Relaxed structures from a DFT study of Ti on Ga's site in GaN (P63mc)

They can include metastable forms, forms that only their symmetry keeps from distorting, and reference structures, such as a clean host or a free molecule. Many lattices were held, and may come from another functional. Learned potentials proposed many of the starting structures, and made any amorphous part.

A supercell with the defect (77 Ga, 78 N and 1 Ti atoms, charge +1), relaxed in r2SCAN:
156
Lattice="11.1438 -2.7574 5.1846 -1.592 -8.2721 10.3692 6.3679 -5.5148 -10.3692" pbc="T T T"
N 7.96 -6.436 -8.417
Ga 6.368 -7.359 -7.772
N 6.369 -7.352 -5.823
N 9.552 -7.352 -5.824
N 12.736 -7.354 -5.825
N 4.78 -4.594 -5.831
Ga 6.371 -9.192 -5.186
Ga 4.776 -6.435 -5.184
Ga 7.96 -6.434 -5.184
Ga 11.14 -6.433 -5.183
N 6.369 -9.191 -3.228
N 9.552 -9.191 -3.232
N 12.737 -9.191 -3.231
N 15.92 -9.193 -3.232
N 4.776 -6.433 -3.233
N 7.96 -6.432 -3.233
N 11.143 -6.433 -3.232
N 3.185 -3.678 -3.233
N 6.368 -3.677 -3.234
Ga 4.775 -10.1 -2.622
Ga 7.965 -10.108 -2.596
Ga 11.144 -10.11 -2.592
Ga 14.322 -10.115 -2.589
Ga 9.55 -7.352 -2.593
Ga 12.728 -7.355 -2.59
Ga 15.896 -7.366 -2.587
Ga 6.368 -7.348 -2.597
Ga 4.777 -4.594 -2.594
Ga 7.959 -4.595 -2.592
N 6.359 -12.863 -0.632
N 4.775 -10.121 -0.632
N 7.961 -10.11 -0.64
N 11.145 -10.11 -0.639
N 14.329 -10.109 -0.638
N 3.186 -7.352 -0.64
N 6.367 -7.353 -0.641
N 9.551 -7.352 -0.64
N 12.737 -7.353 -0.639
N 4.777 -4.596 -0.641
N 7.959 -4.596 -0.639
N 11.144 -4.596 -0.638
N 3.186 -1.838 -0.641
Ti 4.776 -11.949 -0.021
Ga 7.989 -11.937 0.006
Ga 11.148 -11.947 -0.001
Ga 14.327 -11.948 -0.003
Ga 6.393 -9.172 0.007
Ga 9.56 -9.186 0.001
Ga 12.736 -9.19 0.001
Ga 4.776 -6.431 0.002
Ga 7.962 -6.431 0
Ga 11.144 -6.435 0
Ga 14.327 -6.434 0
Ga 3.187 -3.682 0
Ga 6.368 -3.677 0
Ga 9.551 -3.68 -0.004
Ga 1.597 -0.951 0.007
N 4.775 -11.949 1.909
N 9.551 -14.706 1.953
N 7.961 -11.948 1.952
N 11.143 -11.948 1.952
N 14.326 -11.948 1.957
N 3.182 -9.191 1.953
N 6.369 -9.191 1.952
N 9.552 -9.191 1.953
N 12.735 -9.191 1.953
N 1.591 -6.434 1.954
N 4.776 -6.435 1.953
N 7.96 -6.435 1.953
N 11.144 -6.435 1.953
N 3.183 -3.677 1.952
N 6.367 -3.677 1.953
N 9.551 -3.678 1.957
Ga 6.389 -12.88 2.597
Ga 9.557 -12.869 2.594
Ga 12.731 -12.865 2.59
Ga 4.776 -10.085 2.598
Ga 7.966 -10.107 2.598
Ga 11.144 -10.109 2.593
Ga 14.327 -10.104 2.589
Ga 9.553 -7.352 2.593
Ga 12.736 -7.353 2.591
Ga 3.182 -7.347 2.595
Ga 6.369 -7.346 2.595
Ga 1.592 -4.596 2.594
Ga 4.774 -4.596 2.592
Ga 7.955 -4.598 2.59
Ga 11.144 -4.6 2.589
Ga 3.189 -1.843 2.594
Ga 6.364 -1.842 2.589
N 6.365 -12.866 4.537
N 9.551 -12.868 4.545
N 12.734 -12.866 4.545
N 1.593 -10.111 4.547
N 4.777 -10.113 4.538
N 7.96 -10.11 4.546
N 11.144 -10.109 4.546
N 3.185 -7.353 4.547
N 6.368 -7.353 4.546
N 9.552 -7.353 4.546
N 12.737 -7.352 4.545
N 1.593 -4.595 4.547
N 4.777 -4.595 4.545
N 7.959 -4.595 4.545
N 11.144 -4.596 4.545
N 14.336 -15.619 4.552
Ga 12.707 -14.695 5.191
Ga 4.777 -11.949 5.186
Ga 7.96 -11.947 5.186
Ga 11.136 -11.943 5.188
Ga 14.303 -11.929 5.192
Ga 3.184 -9.191 5.185
Ga 6.37 -9.19 5.186
Ga 9.552 -9.191 5.188
Ga 12.733 -9.188 5.186
Ga 1.594 -6.433 5.182
Ga 4.777 -6.434 5.186
Ga 7.959 -6.438 5.187
Ga 11.145 -6.443 5.186
Ga 3.185 -3.677 5.184
Ga 6.365 -3.679 5.188
Ga 9.547 -3.708 5.191
N 12.734 -14.705 7.137
N 7.958 -11.949 7.137
N 11.143 -11.949 7.139
N 3.186 -9.193 7.136
N 6.367 -9.192 7.138
N 9.551 -9.192 7.141
N 1.593 -6.434 7.142
N 4.777 -6.434 7.138
N 7.96 -6.435 7.139
N 11.144 -6.434 7.139
Ga 0.009 -7.359 7.748
Ga 9.549 -12.867 7.777
Ga 12.729 -12.865 7.782
Ga 1.597 -10.114 7.773
Ga 4.777 -10.111 7.777
Ga 7.959 -10.111 7.777
Ga 11.143 -10.11 7.778
Ga 3.189 -7.355 7.773
Ga 6.368 -7.354 7.777
Ga 9.551 -7.353 7.778
N 4.775 -10.11 9.73
N 7.959 -10.111 9.734
N 11.145 -10.111 9.735
N 3.184 -7.355 9.729
N 6.368 -7.353 9.731
N 9.552 -7.352 9.735
Ga 11.143 -11.952 10.367
Ga 3.186 -9.193 10.372
Ga 6.366 -9.19 10.366
Ga 9.552 -9.192 10.362
N 11.144 -11.951 12.326
N 6.366 -9.19 12.326
N 9.552 -9.192 12.332
Ga 7.95 -10.115 12.931
